Relaxed structures from a DFT study of benzaldehyde adsorbed on Si(100)-(2×1), with one OH and one H on each dimer, and every OH on the same side of the row

They can include metastable forms and reference structures, such as a clean host or a free molecule. Learned potentials proposed many of the starting structures, and made any amorphous part.

A slab (C7H30O5Si56), relaxed in r2SCAN+rVV10 with the first 32 atoms held:
98
Lattice="10.8715 0 0 0 10.8715 0 0 0 32" pbc="T T F"
H 0.806 0.806 5.006
H 6.239 0.804 5
H 1.912 1.912 5.006
H 7.35 1.914 5
H 3.524 3.524 5.006
H 8.957 3.522 5
H 4.63 4.63 5.006
H 10.068 4.632 5
H 0.804 6.239 5
H 6.242 6.242 5.006
H 7.348 7.348 5.006
H 1.914 7.35 5
H 3.522 8.957 5
H 8.959 8.959 5.006
H 4.632 10.068 5
H 10.066 10.066 5.006
Si 0 0 5.928
Si 5.436 0 5.928
Si 2.718 2.718 5.928
Si 8.154 2.718 5.928
Si 0 5.436 5.928
Si 5.436 5.436 5.928
Si 2.718 8.154 5.928
Si 8.154 8.154 5.928
Si 4.077 1.359 7.287
Si 9.513 1.359 7.287
Si 1.359 4.077 7.287
Si 6.795 4.077 7.287
Si 4.077 6.795 7.287
Si 9.513 6.795 7.287
Si 1.359 9.513 7.287
Si 6.795 9.513 7.287
Si 8.129 0.02 8.643
Si 5.451 2.69 8.645
Si 10.85 2.744 8.642
Si 8.179 5.422 8.645
Si 2.693 5.456 8.642
Si 0.016 8.126 8.644
Si 5.415 8.179 8.644
Si 2.747 10.856 8.645
Si 1.371 1.375 9.918
Si 4.061 4.066 9.923
Si 6.802 6.808 9.925
Si 9.499 9.501 9.923
Si 6.786 1.348 10.08
Si 9.517 4.083 10.078
Si 1.354 6.787 10.079
Si 4.087 9.52 10.082
Si 5.456 5.41 11.207
Si 0.029 10.847 11.196
Si 2.708 2.727 11.281
Si 8.14 8.165 11.282
Si 8.155 2.711 11.452
Si 0.007 5.426 11.495
Si 2.725 8.148 11.454
Si 5.442 10.865 11.509
Si 9.598 1.263 12.64
Si 4.006 1.428 12.747
Si 6.726 4.126 12.708
Si 4.166 6.708 12.659
Si 9.448 6.86 12.733
Si 1.302 9.575 12.701
Si 1.416 4.012 12.801
Si 6.859 9.45 12.815
Si 2.206 0.491 13.938
Si 0.455 2.164 13.949
Si 4.932 3.229 13.948
Si 7.643 5.921 13.913
Si 10.382 8.665 13.916
Si 3.25 4.979 13.96
Si 5.908 7.611 13.965
Si 8.698 10.406 13.96
H 2.555 0.107 15.342
H 5.321 2.874 15.347
H 7.985 5.503 15.308
H 10.81 8.306 15.294
O 8.383 0.095 15.495
O 10.694 2.406 15.469
O 2.987 5.616 15.475
O 5.396 7.931 15.515
H 8.941 0.846 15.739
H 4.651 7.381 15.79
H 0.251 3.097 16.015
H 2.267 5.241 16.011
O 0.72 4.625 16.789
H 9.586 4.728 16.923
C 10.556 5.244 17.032
H 8.336 6.651 17.284
C 10.484 6.636 17.432
C 9.222 7.241 17.49
H 1.737 6.912 17.634
C 0.766 7.389 17.687
C 9.112 8.595 17.761
H 8.144 9.077 17.754
C 0.649 8.734 17.985
C 10.263 9.337 18.007
H 1.536 9.326 18.175
H 10.183 10.399 18.204

A slab (C7H30O5Si56), relaxed in r2SCAN+rVV10 with the first 32 atoms held:
98
Lattice="10.8715 0 0 0 10.8715 0 0 0 32" pbc="T T F"
H 0.806 0.806 5.006
H 6.239 0.804 5
H 1.912 1.912 5.006
H 7.35 1.914 5
H 3.524 3.524 5.006
H 8.957 3.522 5
H 4.63 4.63 5.006
H 10.068 4.632 5
H 0.804 6.239 5
H 6.242 6.242 5.006
H 7.348 7.348 5.006
H 1.914 7.35 5
H 3.522 8.957 5
H 8.959 8.959 5.006
H 4.632 10.068 5
H 10.066 10.066 5.006
Si 0 0 5.928
Si 5.436 0 5.928
Si 2.718 2.718 5.928
Si 8.154 2.718 5.928
Si 0 5.436 5.928
Si 5.436 5.436 5.928
Si 2.718 8.154 5.928
Si 8.154 8.154 5.928
Si 4.077 1.359 7.287
Si 9.513 1.359 7.287
Si 1.359 4.077 7.287
Si 6.795 4.077 7.287
Si 4.077 6.795 7.287
Si 9.513 6.795 7.287
Si 1.359 9.513 7.287
Si 6.795 9.513 7.287
Si 8.128 0.022 8.643
Si 5.453 2.69 8.645
Si 10.85 2.744 8.644
Si 8.18 5.422 8.646
Si 2.693 5.457 8.643
Si 0.014 8.129 8.646
Si 5.415 8.178 8.645
Si 2.745 10.856 8.645
Si 1.367 1.371 9.922
Si 4.067 4.069 9.921
Si 6.805 6.809 9.928
Si 9.494 9.503 9.925
Si 6.79 1.353 10.082
Si 9.519 4.085 10.082
Si 1.35 6.787 10.079
Si 4.084 9.518 10.081
Si 5.461 5.41 11.211
Si 0.019 10.848 11.205
Si 2.71 2.73 11.271
Si 8.141 8.165 11.287
Si 8.159 2.717 11.461
Si 0.004 5.432 11.502
Si 2.719 8.147 11.453
Si 5.446 10.863 11.501
Si 9.597 1.269 12.66
Si 4.008 1.425 12.729
Si 6.74 4.141 12.722
Si 4.168 6.713 12.655
Si 9.443 6.865 12.749
Si 1.291 9.566 12.704
Si 1.426 4.015 12.792
Si 6.856 9.452 12.814
Si 2.212 0.483 13.916
Si 0.47 2.175 13.947
Si 4.938 3.223 13.927
Si 10.376 8.665 13.948
Si 3.262 4.977 13.953
Si 7.643 5.936 13.951
Si 5.897 7.621 13.969
Si 8.689 10.407 13.97
H 2.587 0.051 15.291
H 5.327 2.861 15.328
H 10.771 8.308 15.346
H 8.002 5.549 15.35
O 8.345 0.082 15.504
O 10.723 2.454 15.468
O 3.015 5.598 15.478
O 5.335 7.956 15.501
H 8.898 0.828 15.77
H 4.598 7.385 15.755
H 0.465 2.873 16.097
H 2.576 4.995 16.108
O 1.959 3.532 17.018
C 2.881 2.783 17.339
H 3.916 3.168 17.334
H 4.853 1.041 17.562
C 3.882 0.587 17.725
C 2.732 1.383 17.688
H 0.586 1.432 17.845
C 1.469 0.806 17.873
H 4.655 9.464 17.881
C 3.771 10.088 17.903
C 2.512 9.521 18.072
C 1.364 10.314 18.069
H 2.42 8.449 18.198
H 0.39 9.858 18.201

A slab (C7H30O5Si56), relaxed in r2SCAN+rVV10 with the first 32 atoms held:
98
Lattice="10.8715 0 0 0 10.8715 0 0 0 32" pbc="T T F"
H 0.806 0.806 5.006
H 6.239 0.804 5
H 1.912 1.912 5.006
H 7.35 1.914 5
H 3.524 3.524 5.006
H 8.957 3.522 5
H 4.63 4.63 5.006
H 10.068 4.632 5
H 0.804 6.239 5
H 6.242 6.242 5.006
H 7.348 7.348 5.006
H 1.914 7.35 5
H 3.522 8.957 5
H 8.959 8.959 5.006
H 4.632 10.068 5
H 10.066 10.066 5.006
Si 0 0 5.928
Si 5.436 0 5.928
Si 2.718 2.718 5.928
Si 8.154 2.718 5.928
Si 0 5.436 5.928
Si 5.436 5.436 5.928
Si 2.718 8.154 5.928
Si 8.154 8.154 5.928
Si 4.077 1.359 7.287
Si 9.513 1.359 7.287
Si 1.359 4.077 7.287
Si 6.795 4.077 7.287
Si 4.077 6.795 7.287
Si 9.513 6.795 7.287
Si 1.359 9.513 7.287
Si 6.795 9.513 7.287
Si 8.131 0.022 8.646
Si 5.463 2.689 8.643
Si 10.849 2.742 8.642
Si 8.179 5.413 8.643
Si 2.695 5.458 8.642
Si 0.014 8.139 8.648
Si 5.413 8.178 8.641
Si 2.739 10.853 8.645
Si 1.357 1.365 9.924
Si 4.079 4.07 9.911
Si 6.799 6.799 9.915
Si 9.504 9.519 9.939
Si 6.798 1.353 10.088
Si 9.512 4.073 10.081
Si 1.355 6.796 10.072
Si 4.082 9.519 10.076
Si 2.733 2.71 11.24
Si 5.456 5.415 11.218
Si 0.005 0.007 11.251
Si 8.143 8.15 11.257
Si 8.165 2.707 11.487
Si 0.003 5.432 11.472
Si 2.72 8.156 11.458
Si 5.446 10.86 11.491
Si 4.015 1.422 12.731
Si 1.435 4.002 12.716
Si 6.73 4.136 12.723
Si 4.15 6.708 12.67
Si 9.447 6.859 12.721
Si 1.299 9.582 12.716
Si 9.59 1.288 12.758
Si 6.856 9.427 12.767
Si 2.22 0.498 13.941
Si 4.933 3.224 13.938
Si 3.227 4.943 13.924
Si 7.65 5.935 13.929
Si 10.38 8.651 13.919
Si 0.518 2.223 13.967
Si 5.895 7.609 13.957
Si 8.657 10.373 13.98
H 2.594 0.124 15.341
H 5.296 2.87 15.344
H 8.019 5.554 15.332
H 10.816 8.232 15.28
O 8.255 0.024 15.494
O 0.111 2.69 15.513
O 2.773 5.414 15.464
O 5.281 7.862 15.483
H 3.315 6.136 15.808
H 0.66 3.399 15.863
H 5.908 8.214 16.141
H 7.862 10.235 16.09
O 7.352 8.77 17.094
C 8.163 7.91 17.431
H 7.833 6.859 17.515
H 9.992 6.04 17.743
C 9.57 8.149 17.692
C 10.102 9.445 17.733
H 9.444 10.301 17.651
C 10.417 7.038 17.788
C 0.597 9.618 17.841
H 1.575 6.36 17.924
C 0.916 7.218 17.885
C 1.439 8.507 17.904
H 1.016 10.616 17.852
H 2.512 8.652 17.958

A slab (C7H30O5Si56), relaxed in r2SCAN+rVV10 with the first 32 atoms held:
98
Lattice="10.8715 0 0 0 10.8715 0 0 0 32" pbc="T T F"
H 0.806 0.806 5.006
H 6.239 0.804 5
H 1.912 1.912 5.006
H 7.35 1.914 5
H 3.524 3.524 5.006
H 8.957 3.522 5
H 4.63 4.63 5.006
H 10.068 4.632 5
H 0.804 6.239 5
H 6.242 6.242 5.006
H 7.348 7.348 5.006
H 1.914 7.35 5
H 3.522 8.957 5
H 8.959 8.959 5.006
H 4.632 10.068 5
H 10.066 10.066 5.006
Si 0 0 5.928
Si 5.436 0 5.928
Si 2.718 2.718 5.928
Si 8.154 2.718 5.928
Si 0 5.436 5.928
Si 5.436 5.436 5.928
Si 2.718 8.154 5.928
Si 8.154 8.154 5.928
Si 4.077 1.359 7.287
Si 9.513 1.359 7.287
Si 1.359 4.077 7.287
Si 6.795 4.077 7.287
Si 4.077 6.795 7.287
Si 9.513 6.795 7.287
Si 1.359 9.513 7.287
Si 6.795 9.513 7.287
Si 8.134 0.015 8.648
Si 5.473 2.676 8.64
Si 10.864 2.723 8.634
Si 8.16 5.441 8.617
Si 2.695 5.458 8.639
Si 0.009 8.15 8.652
Si 5.411 8.186 8.651
Si 2.737 10.848 8.67
Si 4.079 4.055 9.89
Si 6.788 6.803 9.927
Si 1.317 1.325 9.968
Si 9.529 4.115 9.987
Si 9.492 9.514 9.961
Si 6.814 1.345 10.094
Si 1.366 6.819 10.065
Si 4.115 9.535 10.119
Si 2.769 2.653 11.211
Si 5.413 5.427 11.21
Si 8.167 8.115 11.279
Si 10.772 0.02 11.354
Si 8.172 2.807 11.371
Si 0.023 5.408 11.412
Si 2.703 8.187 11.477
Si 5.522 10.845 11.57
Si 1.477 3.987 12.616
Si 6.71 4.129 12.664
Si 4.091 6.694 12.682
Si 9.468 6.769 12.702
Si 4.038 1.402 12.757
Si 9.571 1.553 12.767
Si 6.907 9.327 12.845
Si 1.267 9.601 12.761
O 8.368 1.119 13.834
Si 4.941 3.235 13.921
Si 3.199 4.904 13.891
Si 7.639 5.871 13.903
Si 5.867 7.52 13.93
Si 2.216 0.523 13.97
Si 0.586 2.314 13.974
Si 10.521 8.42 13.996
Si 8.508 9.52 14.63
C 8.591 0.475 15.111
H 5.32 2.963 15.335
H 8.003 5.484 15.305
H 0.192 7.84 15.269
H 2.57 0.152 15.374
O 2.599 5.241 15.416
H 9.595 0.742 15.474
O 0.242 2.889 15.501
O 5.325 7.828 15.476
H 6.006 10.475 15.553
H 0.82 3.608 15.787
H 3.137 5.838 15.948
H 6.045 8.143 16.044
O 8.003 8.635 15.97
C 7.584 0.967 16.11
C 6.308 0.411 16.214
H 8.525 7.853 16.173
H 8.918 2.464 16.866
C 7.931 2.023 16.955
H 4.42 0.437 17.228
C 5.405 0.883 17.157
C 7.024 2.504 17.89
C 5.763 1.929 18
H 7.304 3.325 18.54
H 5.059 2.298 18.736

A slab (C7H30O5Si56), relaxed in r2SCAN+rVV10 with the first 32 atoms held:
98
Lattice="10.8715 0 0 0 10.8715 0 0 0 32" pbc="T T F"
H 0.806 0.806 5.006
H 6.239 0.804 5
H 1.912 1.912 5.006
H 7.35 1.914 5
H 3.524 3.524 5.006
H 8.957 3.522 5
H 4.63 4.63 5.006
H 10.068 4.632 5
H 0.804 6.239 5
H 6.242 6.242 5.006
H 7.348 7.348 5.006
H 1.914 7.35 5
H 3.522 8.957 5
H 8.959 8.959 5.006
H 4.632 10.068 5
H 10.066 10.066 5.006
Si 0 0 5.928
Si 5.436 0 5.928
Si 2.718 2.718 5.928
Si 8.154 2.718 5.928
Si 0 5.436 5.928
Si 5.436 5.436 5.928
Si 2.718 8.154 5.928
Si 8.154 8.154 5.928
Si 4.077 1.359 7.287
Si 9.513 1.359 7.287
Si 1.359 4.077 7.287
Si 6.795 4.077 7.287
Si 4.077 6.795 7.287
Si 9.513 6.795 7.287
Si 1.359 9.513 7.287
Si 6.795 9.513 7.287
Si 8.132 0.025 8.642
Si 5.458 2.7 8.646
Si 10.857 2.738 8.647
Si 2.694 5.461 8.645
Si 0.023 8.132 8.643
Si 5.424 8.152 8.641
Si 2.729 10.868 8.636
Si 8.168 5.414 8.65
Si 4.078 4.085 9.927
Si 9.512 9.513 9.918
Si 1.366 1.375 9.952
Si 6.774 6.761 9.962
Si 4.076 9.513 10.017
Si 6.802 1.367 10.078
Si 9.519 4.078 10.071
Si 1.356 6.794 10.082
Si 10.862 0.004 11.249
Si 8.172 8.127 11.23
Si 2.754 2.731 11.274
Si 5.398 5.406 11.317
Si 2.719 8.198 11.426
Si 5.439 10.83 11.416
Si 8.164 2.733 11.476
Si 0.006 5.42 11.482
Si 9.579 1.297 12.743
Si 4.026 1.356 12.682
Si 1.441 3.999 12.749
Si 4.121 6.817 12.713
Si 9.444 6.846 12.733
Si 6.878 9.434 12.682
Si 1.279 9.574 12.714
Si 6.732 4.119 12.776
Si 2.223 0.476 13.929
Si 5.941 7.684 13.947
Si 10.361 8.651 13.931
Si 8.645 10.351 13.933
Si 0.519 2.197 13.968
Si 7.644 5.948 13.96
Si 5.438 2.616 14.055
Si 2.825 5.406 14.052
H 6.364 1.642 14.705
O 4.005 4.762 14.996
O 1.707 6.171 14.999
H 2.604 0.106 15.328
H 10.704 8.334 15.349
C 4.382 3.467 15.438
H 8.041 5.619 15.363
O 5.483 8.151 15.479
O 8.095 10.64 15.483
O 0.134 2.55 15.55
H 3.487 2.848 15.607
H 2.027 6.872 15.576
H 0.036 3.48 15.771
H 6.046 8.824 15.877
H 8.576 0.42 16.001
H 5.524 5.661 16.617
C 5.167 3.547 16.714
H 4.967 1.439 17.1
C 5.712 4.746 17.165
C 5.397 2.376 17.442
C 6.487 4.768 18.32
C 6.168 2.403 18.594
H 6.907 5.707 18.662
C 6.721 3.602 19.036
H 6.334 1.489 19.151
H 7.324 3.624 19.936
